Relaxed point defects in CsDyTe2 (R-3m)

Each is one defect in a periodic cell, named by the atoms that it adds and removes. Nearby atoms may have rearranged, and its site needn't be the most stable one. Unless it was free, the lattice is the bulk crystal's, which may come from another functional.

Dy in place of one Te atom (Cs12Dy13Te23, charge +1, atomic moments summing to 1.8 μB), loosely relaxed in r2SCAN:
48
Lattice="-9.0597 2.6153 -8.9122 -2.2649 -9.1536 -8.9122 -11.3246 1.3077 8.9122" pbc="T T T"
Cs -11.326 -6.537 -17.77
Te -13.444 -5.31 -14.805
Dy -11.345 -3.389 -13.462
Dy -11.259 -6.493 -12.612
Te -13.602 -2.551 -11.655
Te -6.746 -6.571 -11.631
Te -9.064 -2.559 -11.633
Cs -4.512 -5.254 -8.865
Cs -18.196 -5.184 -8.871
Cs -13.616 -5.201 -8.904
Cs -9.043 -5.221 -8.879
Cs -11.293 -1.263 -8.857
Cs -6.812 -1.283 -8.866
Te -13.821 -0.13 -6.27
Te -9.037 -7.863 -6.14
Te -15.918 -3.944 -6.12
Te -11.325 -3.893 -6.143
Te -6.778 -3.912 -6.128
Te -20.521 -4.003 -5.902
Te -9.054 0.165 -5.894
Dy -15.77 -6.548 -4.451
Dy -11.297 -6.521 -4.472
Dy -6.348 1.024 -4.543
Dy -11.754 1.054 -4.539
Dy -6.8 -6.535 -4.442
Dy -13.656 -2.689 -4.448
Dy -18.155 -2.636 -4.397
Dy -9.061 -2.621 -4.44
Dy -4.502 -2.603 -4.448
Dy -15.951 1.287 -4.445
Te -9.063 -5.236 -2.77
Te -11.353 -1.391 -2.762
Te -2.249 -1.3 -2.762
Te -13.67 2.635 -2.77
Te -13.569 -5.249 -2.749
Te -6.74 -1.357 -2.743
Te -15.881 -1.326 -2.741
Te -18.126 2.645 -2.748
Cs -13.472 0.066 -0.152
Cs -11.32 -4.015 0.042
Cs -6.925 -4.001 -0.028
Cs -9.051 -0.045 0.006
Cs -4.472 0.006 0.057
Te -13.541 -2.361 2.593
Te -15.614 1.223 2.6
Te -9.11 -2.659 2.792
Te -11.27 1.338 2.753
Dy -11.29 -1.232 4.462

Dy in place of one Te atom (Cs12Dy13Te23, charge +3, atomic moments summing to 1.2 μB), relaxed in r2SCAN:
48
Lattice="-9.0597 2.6153 -8.9122 -2.2649 -9.1536 -8.9122 -11.3246 1.3077 8.9122" pbc="T T T"
Dy -10.907 -3.113 -13.464
Dy -12.243 -6 -12.988
Te -13.377 -2.898 -11.807
Te -6.726 -6.537 -11.561
Te -8.861 -2.394 -11.534
Cs -15.934 -1.49 -9.01
Cs -18.065 -5.267 -8.908
Cs -9.066 -5.238 -8.919
Cs -11.275 -1.286 -8.861
Cs -9.031 2.534 -8.882
Cs -13.569 -5.15 -8.759
Te -4.592 -7.759 -6.411
Te -13.884 -0.287 -6.315
Te -9.055 -7.891 -6.176
Te -15.981 -4.004 -6.095
Te -11.29 -3.885 -6.111
Te -6.783 -3.856 -6.13
Te -20.643 -4.011 -5.753
Te -9.134 0.264 -5.757
Dy -6.798 -6.527 -4.622
Dy -11.27 -6.525 -4.471
Dy -4.495 -2.594 -4.452
Dy -11.821 0.549 -4.527
Dy -15.915 1.272 -4.525
Dy -15.809 -6.58 -4.373
Dy -13.71 -2.853 -4.419
Dy -9.045 -2.691 -4.369
Dy -18.076 -2.605 -4.329
Dy -6.559 1.169 -4.268
Te -13.232 2.63 -2.915
Te -8.991 -5.313 -2.794
Te -15.816 -1.261 -2.753
Te -13.561 -5.341 -2.711
Te -6.752 -1.423 -2.699
Te -2.236 -1.361 -2.746
Te -17.977 2.668 -2.735
Te -11.413 -1.615 -2.624
Cs -13.56 0.209 -0.099
Cs -15.778 -3.76 -0.019
Cs -4.569 -0.104 -0.008
Cs -9.095 -0.042 -0.021
Cs -11.311 -4.18 0.122
Cs -18.053 0.115 0.143
Te -13.487 -2.199 2.591
Te -9.093 -2.671 2.778
Te -15.822 1.326 2.823
Te -11.281 1.391 2.765
Dy -11.167 -1.09 4.482

Dy in place of one Te atom (Cs12Dy13Te23, charge +5), loosely relaxed in r2SCAN:
48
Lattice="-9.0597 2.6153 -8.9122 -2.2649 -9.1536 -8.9122 -11.3246 1.3077 8.9122" pbc="T T T"
Te -13.451 -5.306 -14.828
Dy -11.259 -3.194 -13.51
Dy -11.38 -6.542 -13.32
Te -13.528 -2.671 -11.678
Te -6.788 -6.567 -11.62
Te -9.08 -2.595 -11.628
Cs -18.113 -5.242 -8.888
Cs -4.515 -5.209 -8.877
Cs -11.329 -1.282 -8.886
Cs -6.78 -1.305 -8.877
Cs -13.677 -5.155 -8.777
Cs -8.995 -5.195 -8.786
Te -13.945 -0.208 -6.309
Te -9.02 -7.861 -6.12
Te -15.951 -3.957 -6.074
Te -11.317 -3.878 -6.12
Te -6.769 -3.902 -6.065
Te -9.056 0.167 -5.875
Te -20.539 -4.013 -5.832
Dy -11.988 0.916 -4.657
Dy -6.149 0.995 -4.571
Dy -11.311 -6.53 -4.472
Dy -15.706 -6.545 -4.386
Dy -6.894 -6.496 -4.402
Dy -13.67 -2.749 -4.424
Dy -9.077 -2.729 -4.389
Dy -4.521 -2.611 -4.366
Dy -16.003 1.304 -4.429
Dy -18.033 -2.567 -4.305
Te -11.328 -1.289 -2.801
Te -6.806 -1.252 -2.752
Te -13.556 2.61 -2.811
Te -9.091 -5.256 -2.731
Te -13.542 -5.241 -2.71
Te -15.831 -1.293 -2.712
Te -2.259 -1.306 -2.735
Te -18.096 2.662 -2.712
Cs -13.448 0.096 -0.171
Cs -6.941 -4.019 -0.075
Cs -11.328 -3.924 0.024
Cs -4.51 -0.02 0.023
Cs -9.045 -0.116 0.131
Te -13.554 -2.268 2.631
Te -15.553 1.171 2.642
Te -9.133 -2.686 2.84
Te -11.275 1.336 2.777
Dy -11.251 -1.173 4.525
Cs -11.329 1.3 8.872

Dy in place of one Te atom (Cs12Dy13Te23, charge -1), relaxed in r2SCAN:
48
Lattice="-9.0597 2.6153 -8.9122 -2.2649 -9.1536 -8.9122 -11.3246 1.3077 8.9122" pbc="T T T"
Te -13.428 -5.289 -14.83
Dy -11.401 -3.377 -13.407
Dy -11.112 -6.395 -12.743
Te -6.77 -6.563 -11.614
Te -9.064 -2.581 -11.621
Te -13.658 -2.516 -11.599
Cs -18.19 -5.188 -8.867
Cs -13.615 -5.205 -8.933
Cs -4.516 -5.244 -8.855
Cs -11.306 -1.262 -8.868
Cs -6.805 -1.287 -8.855
Cs -9.063 2.614 -8.88
Cs -9.031 -5.212 -8.85
Te -13.779 -0.112 -6.215
Te -9.044 -7.862 -6.149
Te -15.904 -3.942 -6.125
Te -11.33 -3.905 -6.147
Te -6.807 -3.927 -6.132
Te -20.475 -3.985 -5.97
Te -9.03 0.167 -5.928
Dy -15.82 -6.559 -4.463
Dy -11.304 -6.528 -4.466
Dy -4.49 -2.597 -4.457
Dy -6.373 0.961 -4.482
Dy -11.69 1.085 -4.527
Dy -6.774 -6.536 -4.426
Dy -13.652 -2.7 -4.441
Dy -18.17 -2.65 -4.42
Dy -9.05 -2.596 -4.424
Dy -15.951 1.298 -4.443
Te -9.065 -5.233 -2.764
Te -11.363 -1.389 -2.763
Te -13.663 2.625 -2.768
Te -13.579 -5.257 -2.743
Te -6.743 -1.42 -2.681
Te -15.89 -1.326 -2.745
Te -2.245 -1.292 -2.749
Te -18.134 2.64 -2.745
Cs -13.49 0.058 -0.148
Cs -11.318 -4.005 0.047
Cs -6.918 -4.003 -0.012
Cs -9.062 -0.044 -0.02
Cs -4.472 -0.003 0.045
Te -13.549 -2.391 2.568
Te -15.652 1.23 2.573
Te -9.1 -2.65 2.797
Te -11.288 1.328 2.751
Dy -11.325 -1.264 4.452

Dy in place of one Te atom (Cs12Dy13Te23, charge +2, atomic moments summing to 1 μB), relaxed in r2SCAN:
48
Lattice="-9.0597 2.6153 -8.9122 -2.2649 -9.1536 -8.9122 -11.3246 1.3077 8.9122" pbc="T T T"
Cs -11.326 -6.537 -17.795
Te -13.434 -5.324 -14.795
Dy -11.236 -3.411 -13.445
Dy -11.482 -6.629 -12.631
Te -13.552 -2.598 -11.667
Te -6.704 -6.551 -11.621
Te -9.022 -2.533 -11.621
Cs -18.184 -5.193 -8.874
Cs -13.629 -5.189 -8.875
Cs -9.066 -5.236 -8.912
Cs -4.498 -5.234 -8.861
Cs -11.28 -1.265 -8.876
Cs -6.782 -1.278 -8.862
Te -13.874 -0.163 -6.287
Te -9.024 -7.855 -6.14
Te -15.928 -3.943 -6.119
Te -11.313 -3.888 -6.142
Te -6.777 -3.912 -6.126
Te -20.541 -4.014 -5.897
Te -9.062 0.181 -5.888
Dy -11.859 0.998 -4.619
Dy -11.291 -6.519 -4.478
Dy -6.31 1.126 -4.534
Dy -15.742 -6.545 -4.435
Dy -6.811 -6.52 -4.435
Dy -13.658 -2.719 -4.442
Dy -18.126 -2.621 -4.384
Dy -9.054 -2.637 -4.435
Dy -4.507 -2.606 -4.424
Dy -15.98 1.3 -4.441
Te -9.064 -5.233 -2.766
Te -11.355 -1.35 -2.795
Te -6.758 -1.288 -2.757
Te -2.245 -1.298 -2.752
Te -13.641 2.613 -2.801
Te -13.552 -5.249 -2.737
Te -15.863 -1.313 -2.748
Te -18.121 2.658 -2.736
Cs -6.923 -3.997 -0.084
Cs -13.472 0.067 -0.139
Cs -11.325 -4.001 0.038
Cs -9.046 -0.063 0.037
Cs -4.472 0.016 0.036
Te -13.547 -2.382 2.642
Te -15.629 1.229 2.649
Te -9.114 -2.669 2.792
Te -11.265 1.342 2.757
Dy -11.275 -1.209 4.476

Dy in place of one Te atom (Cs12Dy13Te23, charge +4, atomic moments summing to 0.8 μB), loosely relaxed in r2SCAN:
48
Lattice="-9.0597 2.6153 -8.9122 -2.2649 -9.1536 -8.9122 -11.3246 1.3077 8.9122" pbc="T T T"
Te -9.404 -5.356 -14.521
Dy -10.871 -3.043 -13.435
Dy -12.415 -5.897 -13.211
Te -13.363 -2.95 -11.823
Te -6.742 -6.575 -11.555
Te -8.844 -2.381 -11.483
Cs -15.952 -1.49 -9.024
Cs -18.024 -5.277 -8.941
Cs -11.287 -1.271 -8.857
Cs -9.033 2.529 -8.882
Cs -8.963 -5.198 -8.826
Cs -13.627 -5.097 -8.714
Te -4.718 -7.674 -6.573
Te -13.919 -0.315 -6.327
Te -9.065 -7.901 -6.171
Te -16.018 -4.008 -6.068
Te -11.286 -3.869 -6.101
Te -6.772 -3.825 -6.106
Te -9.134 0.353 -5.628
Dy -6.835 -6.502 -4.633
Dy -11.274 -6.524 -4.469
Dy -4.459 -2.616 -4.456
Dy -11.867 0.484 -4.519
Dy -15.934 1.257 -4.54
Dy -15.772 -6.584 -4.357
Dy -13.726 -2.865 -4.418
Dy -6.394 1.082 -4.385
Dy -9.058 -2.69 -4.349
Dy -18.081 -2.609 -4.282
Te -13.139 2.647 -2.937
Te -9 -5.309 -2.794
Te -15.812 -1.247 -2.761
Te -13.554 -5.342 -2.703
Te -6.746 -1.4 -2.725
Te -2.232 -1.37 -2.737
Te -17.964 2.673 -2.734
Te -11.417 -1.64 -2.593
Cs -15.758 -3.688 -0.057
Cs -13.528 0.222 -0.144
Cs -4.607 -0.17 -0.035
Cs -11.33 -4.222 0.142
Cs -9.103 -0.153 0.058
Cs -18.024 0.126 0.133
Te -13.465 -2.177 2.576
Te -9.119 -2.709 2.809
Te -15.714 1.273 2.759
Te -11.272 1.394 2.766
Dy -11.16 -1.074 4.503

Dy in place of one Cs atom (Cs11Dy13Te24, charge +2), relaxed in r2SCAN:
48
Lattice="-9.0597 2.6153 -8.9122 -2.2649 -9.1536 -8.9122 -11.3246 1.3077 8.9122" pbc="T T T"
Dy -11.325 -3.948 -13.389
Te -11.319 -6.538 -11.681
Te -6.803 -6.542 -11.677
Te -13.585 -2.628 -11.672
Te -9.066 -2.621 -11.676
Cs -13.582 -5.251 -8.897
Cs -9.09 -5.248 -8.906
Cs -11.337 -1.377 -8.861
Cs -6.785 -1.355 -8.851
Cs -15.868 -1.316 -8.906
Cs -18.038 -5.223 -8.839
Cs -4.568 -5.198 -8.849
Te -4.479 -7.882 -6.22
Te -20.437 -3.955 -6.233
Te -9.063 0.06 -6.223
Te -9.077 -7.891 -6.089
Te -6.848 -3.952 -6.129
Te -15.806 -3.906 -6.079
Te -11.371 -3.917 -6.089
Te -13.583 0.004 -6.148
Dy -15.926 -6.501 -4.51
Dy -11.243 -6.494 -4.505
Dy -4.673 -2.7 -4.47
Dy -18.163 -2.641 -4.451
Dy -11.277 1.331 -4.469
Dy -6.816 1.317 -4.477
Dy -6.769 -6.579 -4.444
Dy -9.084 -2.572 -4.444
Dy -13.583 -2.503 -4.438
Dy -15.754 1.254 -4.439
Te -9.055 -5.229 -2.766
Te -6.802 -1.299 -2.762
Te -13.576 2.609 -2.752
Te -15.862 -1.314 -2.739
Te -11.324 -1.294 -2.746
Te -13.576 -5.332 -2.605
Te -2.153 -1.242 -2.59
Te -18.201 2.675 -2.606
Cs -13.57 0.009 0.024
Cs -9.072 0.013 0.019
Cs -11.277 -3.857 0.075
Cs -4.595 0.023 0.051
Te -13.626 -2.572 2.826
Te -9.023 -2.584 2.832
Te -15.834 1.253 2.827
Te -11.323 1.309 2.851
Dy -11.329 -1.388 4.403
Dy -11.308 1.316 7.754

Dy in place of one Cs atom (Cs11Dy13Te24, charge +1, atomic moments summing to 0.6 μB), relaxed in r2SCAN:
48
Lattice="-9.0597 2.6153 -8.9122 -2.2649 -9.1536 -8.9122 -11.3246 1.3077 8.9122" pbc="T T T"
Dy -11.322 -3.937 -13.378
Te -11.316 -6.54 -11.666
Te -6.799 -6.539 -11.667
Te -13.582 -2.624 -11.659
Te -9.064 -2.604 -11.655
Cs -13.584 -5.251 -8.894
Cs -18.063 -5.209 -8.85
Cs -9.075 -5.243 -8.897
Cs -11.341 -1.354 -8.861
Cs -6.781 -1.346 -8.853
Cs -4.525 -5.242 -8.846
Te -4.494 -7.878 -6.182
Te -20.421 -3.946 -6.184
Te -9.063 0.057 -6.207
Te -9.07 -7.886 -6.1
Te -15.816 -3.906 -6.087
Te -11.363 -3.92 -6.093
Te -6.826 -3.944 -6.12
Te -13.591 0.005 -6.133
Dy -15.93 -6.505 -4.508
Dy -11.246 -6.504 -4.5
Dy -4.614 -2.678 -4.452
Dy -11.29 1.334 -4.458
Dy -6.815 1.32 -4.465
Dy -6.769 -6.571 -4.436
Dy -18.16 -2.624 -4.444
Dy -9.066 -2.573 -4.445
Dy -13.585 -2.511 -4.443
Dy -15.802 1.265 -4.427
Te -9.051 -5.222 -2.762
Te -6.81 -1.295 -2.759
Te -13.58 -5.325 -2.658
Te -15.854 -1.317 -2.733
Te -11.331 -1.3 -2.746
Te -13.571 2.608 -2.749
Te -2.311 -1.274 -2.645
Te -18.068 2.649 -2.641
Cs -6.814 -3.921 0.007
Cs -13.569 0.006 0.03
Cs -9.079 -0.002 0.025
Cs -4.574 0.029 0.046
Cs -11.316 -3.912 0.073
Te -13.589 -2.582 2.831
Te -9.055 -2.594 2.833
Te -15.843 1.264 2.81
Te -11.323 1.318 2.829
Dy -11.326 -1.302 4.5
Dy -11.328 1.231 7.561

Te in place of one Dy atom (Cs23Dy22Te47, charge +1), relaxed in r2SCAN:
92
Lattice="11.3246 11.7689 0 13.5896 -2.6153 8.9122 13.5896 -5.2306 -8.9122" pbc="T T T"
Cs 13.591 -5.215 -8.893
Te 11.317 -3.921 -6.139
Te 15.856 -3.922 -6.136
Te 13.592 0.007 -6.134
Te 18.113 0.005 -6.134
Te 22.65 -0.007 -6.134
Te 20.379 3.923 -6.137
Te 24.914 3.92 -6.14
Dy 9.066 -2.613 -4.455
Dy 13.589 -2.615 -4.457
Dy 18.121 -2.613 -4.456
Dy 22.65 -2.617 -4.458
Dy 11.326 1.304 -4.461
Dy 15.855 1.31 -4.454
Dy 20.382 1.304 -4.456
Dy 24.914 1.305 -4.453
Dy 18.126 5.23 -4.451
Dy 22.65 5.229 -4.456
Dy 27.179 5.23 -4.453
Te 18.125 -5.23 -2.773
Te 22.649 -5.242 -2.762
Te 6.786 -1.297 -2.758
Te 11.323 -1.302 -2.77
Te 15.853 -1.301 -2.778
Te 20.391 -1.312 -2.777
Te 24.915 -1.317 -2.779
Te 9.068 2.622 -2.755
Te 18.119 2.62 -2.772
Te 22.647 2.611 -2.776
Te 27.186 2.611 -2.769
Te 31.713 2.617 -2.756
Te 15.854 6.544 -2.772
Te 20.384 6.543 -2.773
Te 24.915 6.539 -2.771
Te 13.574 2.622 -2.747
Cs 15.872 -3.911 -0.024
Cs 20.39 -3.91 0.004
Cs 24.923 -3.915 0.004
Cs 29.442 -3.915 0.001
Cs 4.521 -0.003 0.019
Cs 9.058 -0.009 0.01
Cs 13.598 -0.026 -0.016
Cs 18.125 -0.002 -0.009
Cs 22.654 -0.01 0
Cs 27.17 -0.01 0
Cs 31.705 -0.015 -0.004
Cs 6.79 3.924 0.009
Cs 11.319 3.948 0.017
Cs 15.857 3.932 -0.008
Cs 20.395 3.927 -0.019
Cs 24.911 3.906 -0.019
Cs 29.429 3.934 -0.013
Cs 33.989 3.912 0.017
Cs 9.043 7.833 0.026
Cs 13.602 7.839 0.018
Cs 18.12 7.845 0.002
Cs 22.637 7.851 -0.016
Te 11.342 1.301 2.75
Te 13.582 -2.659 2.817
Te 18.12 -2.616 2.77
Te 22.65 -2.616 2.772
Te 6.795 1.302 2.775
Te 15.848 1.301 2.756
Te 20.386 1.323 2.757
Te 24.917 1.314 2.771
Te 29.444 1.322 2.762
Te 13.592 5.226 2.773
Te 18.13 5.218 2.758
Te 27.138 5.25 2.819
Te 31.705 5.228 2.757
Te 22.684 5.252 2.817
Te 15.856 9.149 2.774
Te 20.385 9.144 2.776
Dy 20.393 -1.306 4.449
Dy 6.789 -1.307 4.453
Dy 11.296 -1.266 4.46
Dy 15.878 -1.265 4.456
Dy 13.592 2.619 4.462
Dy 18.113 2.613 4.462
Dy 22.627 2.571 4.458
Dy 27.209 2.572 4.455
Dy 15.849 6.535 4.456
Dy 20.331 6.536 4.462
Te 24.913 6.536 4.459
Dy 29.498 6.538 4.454
Te 13.588 -0.005 6.142
Te 15.858 3.922 6.14
Te 20.385 3.919 6.142
Te 24.923 3.965 6.1
Te 22.687 7.827 6.097
Te 27.145 7.824 6.098
Te 18.122 -0.013 6.152

One Cs vacancy (Cs22Dy23Te46, charge -1), relaxed in r2SCAN:
91
Lattice="11.3246 11.7689 0 13.5896 -2.6153 8.9122 13.5896 -5.2306 -8.9122" pbc="T T T"
Te 18.096 -0.01 -6.152
Te 22.643 0.019 -6.153
Te 11.331 -3.94 -6.088
Te 15.824 -3.947 -6.096
Te 13.585 -0.014 -6.129
Te 20.375 3.925 -6.129
Te 24.905 3.94 -6.084
Dy 18.09 -2.63 -4.458
Dy 22.643 -2.61 -4.474
Dy 15.848 1.304 -4.456
Dy 20.371 1.302 -4.462
Dy 18.11 5.24 -4.454
Dy 9.069 -2.627 -4.444
Dy 13.582 -2.635 -4.435
Dy 11.325 1.299 -4.45
Dy 24.912 1.32 -4.444
Dy 22.649 5.229 -4.431
Dy 27.164 5.231 -4.429
Te 18.134 -5.235 -2.753
Te 22.66 -5.227 -2.796
Te 6.773 -1.302 -2.767
Te 15.852 -1.298 -2.754
Te 20.379 -1.313 -2.78
Te 24.915 -1.331 -2.775
Te 9.063 2.619 -2.77
Te 13.589 2.628 -2.771
Te 18.108 2.619 -2.77
Te 22.625 2.593 -2.752
Te 31.734 2.616 -2.761
Te 15.838 6.557 -2.769
Te 11.315 -1.297 -2.744
Te 27.188 2.599 -2.74
Te 20.356 6.535 -2.746
Te 24.904 6.534 -2.722
Cs 25.004 -4.079 -0.006
Cs 29.365 -4.079 0.001
Cs 15.883 -3.924 -0.002
Cs 20.418 -3.931 -0.002
Cs 4.365 -0.003 0.002
Cs 9.017 0.013 -0.006
Cs 13.594 0.03 -0.001
Cs 18.135 0.008 -0.004
Cs 22.659 -0.038 -0.008
Cs 27.179 -0.037 0.005
Cs 31.714 -0.009 0.003
Cs 6.788 3.932 -0.004
Cs 20.367 3.917 0.003
Cs 24.908 3.895 0.001
Cs 29.486 3.912 0.006
Cs 34.136 3.928 -0.003
Cs 11.323 3.958 -0.005
Cs 15.845 3.962 0.007
Cs 22.62 7.849 0.001
Cs 18.085 7.856 0.001
Cs 9.138 8.003 -0.001
Cs 13.5 8.003 0.005
Te 13.598 -2.609 2.72
Te 18.146 -2.61 2.744
Te 11.314 1.325 2.739
Te 27.188 5.221 2.743
Te 22.665 -2.632 2.767
Te 6.768 1.308 2.759
Te 15.876 1.332 2.75
Te 20.395 1.306 2.768
Te 24.914 1.296 2.769
Te 29.44 1.305 2.768
Te 18.123 5.238 2.778
Te 22.651 5.222 2.752
Te 31.729 5.226 2.765
Te 13.587 5.255 2.772
Te 15.843 9.151 2.794
Te 20.367 9.16 2.751
Dy 11.338 -1.307 4.427
Dy 15.854 -1.305 4.43
Dy 13.591 2.605 4.442
Dy 27.178 2.625 4.448
Dy 24.921 6.56 4.433
Dy 29.433 6.551 4.442
Dy 6.794 -1.307 4.456
Dy 20.393 -1.316 4.452
Dy 18.132 2.622 4.46
Dy 22.655 2.621 4.454
Dy 15.86 6.534 4.473
Dy 20.412 6.555 4.456
Te 13.597 -0.016 6.081
Te 18.128 -0.001 6.128
Te 24.918 3.939 6.128
Te 22.678 7.87 6.094
Te 27.17 7.865 6.086
Te 15.86 3.904 6.151
Te 20.406 3.935 6.15
